Relaxed structures: MgSe0.9375Te0.0625/In0.375Ga0.625As on InP(110)

Each layer is strained to the substrate's lattice, and an alloy is one quasirandom cell.

A superlattice of the two layers (As32Ga20In12Mg32Se30Te2), relaxed in r2SCAN:
128
Lattice="8.3226 0 0 0 11.77 0 0 0 33.4086" pbc="T T T"
Se 6.238 4.293 0.962
Mg 4.173 5.853 1.03
Se 2.089 10.205 1.029
Se 6.232 10.183 1.021
Se 2.08 4.386 1.135
Mg 8.307 5.85 1.068
Mg 4.174 11.714 1.084
Mg 8.308 11.709 1.076
Mg 6.243 8.616 3.048
Mg 6.243 2.877 3.147
Se 0.018 1.411 3.184
Se 4.143 1.417 3.189
Mg 2.079 2.907 3.212
Se 0.024 7.206 3.233
Se 4.137 7.204 3.2
Mg 2.081 8.734 3.167
Mg 0.106 0.026 5.328
Mg 4.055 0.03 5.334
Se 2.082 4.317 5.346
Se 6.241 4.3 5.296
Mg 4.167 5.799 5.34
Se 2.081 10.191 5.297
Te 6.24 10.191 5.278
Mg 8.317 5.796 5.36
Mg 6.24 2.872 7.437
Mg 2.082 8.761 7.441
Se 0.013 1.404 7.476
Se 4.148 1.399 7.491
Mg 2.082 2.89 7.466
Se 0.023 7.232 7.481
Se 4.138 7.229 7.468
Mg 6.24 8.666 7.54
Se 2.082 4.316 9.567
Se 6.24 4.306 9.572
Mg 0.009 5.778 9.581
Mg 4.153 5.781 9.573
Se 2.081 10.198 9.572
Se 6.241 10.211 9.566
Mg 0.006 11.694 9.575
Mg 4.155 11.698 9.601
Mg 6.243 8.642 11.577
Se 0.013 1.408 11.668
Se 4.147 1.399 11.714
Mg 2.083 2.889 11.668
Mg 6.239 2.871 11.706
Se 0.026 7.211 11.693
Se 4.137 7.214 11.687
Mg 2.082 8.747 11.692
Mg 0.11 0.014 13.807
Se 2.087 4.294 13.798
Mg 4.166 5.777 13.816
Mg 8.321 5.777 13.826
Se 2.086 10.192 13.816
Te 6.242 10.197 13.809
Mg 4.056 0.02 13.88
Se 6.239 4.282 13.852
Se 0.016 1.414 15.948
Mg 2.104 2.89 15.942
Se 0.021 7.294 15.908
Se 4.143 7.25 15.922
Mg 6.224 2.871 16.013
Mg 2.104 8.818 15.992
Se 4.149 1.332 16.104
Mg 6.224 8.707 16.087
As 2.076 4.415 17.978
As 2.187 10.307 18.138
As 6.136 10.279 18.13
As 6.241 4.322 18.163
In 4.169 5.895 18.242
In 8.309 5.907 18.207
Ga 4.177 11.722 18.248
In 8.308 11.731 18.225
As 8.317 7.681 20.129
As 4.249 1.468 20.191
In 2.111 3.004 20.154
Ga 6.199 3.004 20.234
Ga 2.115 9.008 20.226
Ga 6.212 9.005 20.214
As 8.224 1.581 20.28
As 4.173 7.572 20.264
Ga 4.195 0.045 22.219
Ga 8.283 0.064 22.216
As 6.131 4.471 22.241
As 2.185 4.645 22.183
Ga 4.195 6.045 22.208
In 8.282 6.039 22.184
As 6.242 10.405 22.238
As 2.078 10.46 22.24
As 8.228 1.558 24.157
In 2.112 2.991 24.202
Ga 6.201 2.975 24.233
As 4.177 7.546 24.163
As 8.315 7.652 24.248
Ga 2.115 8.977 24.236
Ga 6.216 8.963 24.239
As 4.248 1.448 24.253
Ga 4.2 0.029 26.288
In 8.299 0.043 26.306
As 6.237 4.339 26.304
As 2.072 4.514 26.304
In 4.197 6.012 26.307
In 8.275 6.021 26.301
As 6.144 10.303 26.305
As 2.189 10.352 26.305
As 4.248 1.433 28.327
As 8.318 7.656 28.347
In 2.115 2.983 28.401
Ga 6.203 2.963 28.368
Ga 2.119 8.978 28.375
Ga 6.216 8.964 28.374
As 8.231 1.546 28.461
As 4.179 7.541 28.451
As 6.142 4.482 30.348
Ga 4.198 0.048 30.375
Ga 8.285 0.069 30.42
As 2.184 4.656 30.41
In 8.285 6.05 30.413
Ga 4.2 6.059 30.422
As 6.246 10.401 30.38
As 2.08 10.455 30.382
Ga 6.219 2.902 32.244
In 2.096 2.897 32.318
Ga 2.092 8.859 32.284
Ga 6.237 8.859 32.296
As 4.264 1.444 32.391
As 8.216 1.487 32.416
As 4.175 7.488 32.421
As 8.318 7.562 32.539
